Relaxed structures from a DFT study of CO2 adsorbed on bare amorphous InGaZnO4

They can include metastable forms and reference structures, such as a clean host or a free molecule. Learned potentials proposed many of the starting structures, and made any amorphous part.

A slab (CGa12H6In12O53Zn12), relaxed in r2SCAN+rVV10 with the first 49 atoms held:
96
Lattice="10.829 0 0 0.3179 10.7511 0 0 0 28" pbc="T T F"
H 6.159 1.301 5.038
H 9.985 6.903 5
O 6.706 1.677 5.732
H 1.831 8.44 5.737
O 10.09 6.826 5.95
H 6.772 5.285 6.134
O 8.868 9.608 6.05
O 2.513 8.651 6.381
H 3.297 10.146 6.561
Zn 3.717 7.121 6.902
Zn 6.086 3.032 7.03
O 6.423 4.947 6.963
O 2.601 5.678 7.016
In 7.698 0.346 7.124
Zn 0.766 6.134 7.088
Ga 9.493 8.29 7.071
O 3.888 10.652 7.162
O 5.386 7.717 7.442
O 4.489 2.702 8.114
O 0.259 7.92 8.051
O 1.716 3.176 8.243
Zn 1.709 9.127 8.236
Ga 4.83 9.322 8.173
O 7.258 2.042 8.269
In 2.622 1.39 8.402
H 9.552 5.044 8.396
O 10.501 5.272 8.447
O 8.415 7.617 8.45
O 6.345 10.305 8.376
In 3.377 4.463 8.578
In 6.727 6.307 8.645
O 9.246 10.389 8.787
O 0.994 0.127 8.881
O 3.435 8.629 9.243
In 5.629 1.426 9.6
O 8.09 4.944 9.619
O 4.987 5.459 9.582
Ga 10.218 0.599 9.681
O 9.913 2.411 9.734
Zn 8.079 2.971 9.749
In 10.23 7.105 9.838
In 7.68 9.351 9.783
In 0.573 3.853 9.89
O 3.678 0.929 10.12
O 2.184 5.177 10.183
Zn 4.381 7.154 10.381
O 6.287 7.765 10.385
O 6.467 2.804 10.964
Zn 2.419 8.977 10.968
O 0.584 8.457 10.932
O 6.579 0.082 10.977
O 10.425 5.542 11.198
Zn 5.711 4.57 11.298
O 8.781 8.307 11.317
O 1.522 2.488 11.406
Ga 8.695 5 11.429
O 10.005 0.318 11.537
Ga 2.922 1.269 11.799
O 3.201 7.306 11.898
Ga 10.232 9.288 12.061
In 2.382 5.367 12.227
O 7.169 5.699 12.174
Ga 7.091 7.549 12.16
O 9.007 3.382 12.254
O 2.829 10.271 12.286
In 6.392 1.244 12.612
In 10.697 2.079 12.635
O 4.287 4.596 12.611
O 4.348 1.711 12.881
O 5.708 8.486 13.131
Zn 3.829 8.477 13.341
O 1.235 4.669 13.796
O 8.109 7.845 13.838
O 6.54 2.93 13.904
Ga 4.699 3.305 13.862
O 10.65 9.556 13.863
O 1.401 1.504 14.015
Ga 8.288 3.345 14.008
Zn 1.879 10.417 14.033
O 7.484 10.711 14.098
Zn 9.021 0.119 14.387
O 9.425 1.938 14.367
Ga 6.824 9.066 14.484
O 8.938 4.894 14.707
O 2.471 8.728 14.656
Zn 0.798 8.026 14.847
Ga 10.786 5.017 15.147
Ga 8.553 6.661 15.143
In 1.98 3.051 15.285
O 3.924 3.316 15.448
O 10.413 6.82 15.462
O 6.466 8.798 16.219
O 0.498 3.841 16.359
O 7.39 6.717 16.514
C 6.469 7.622 16.889
O 5.714 7.413 17.793
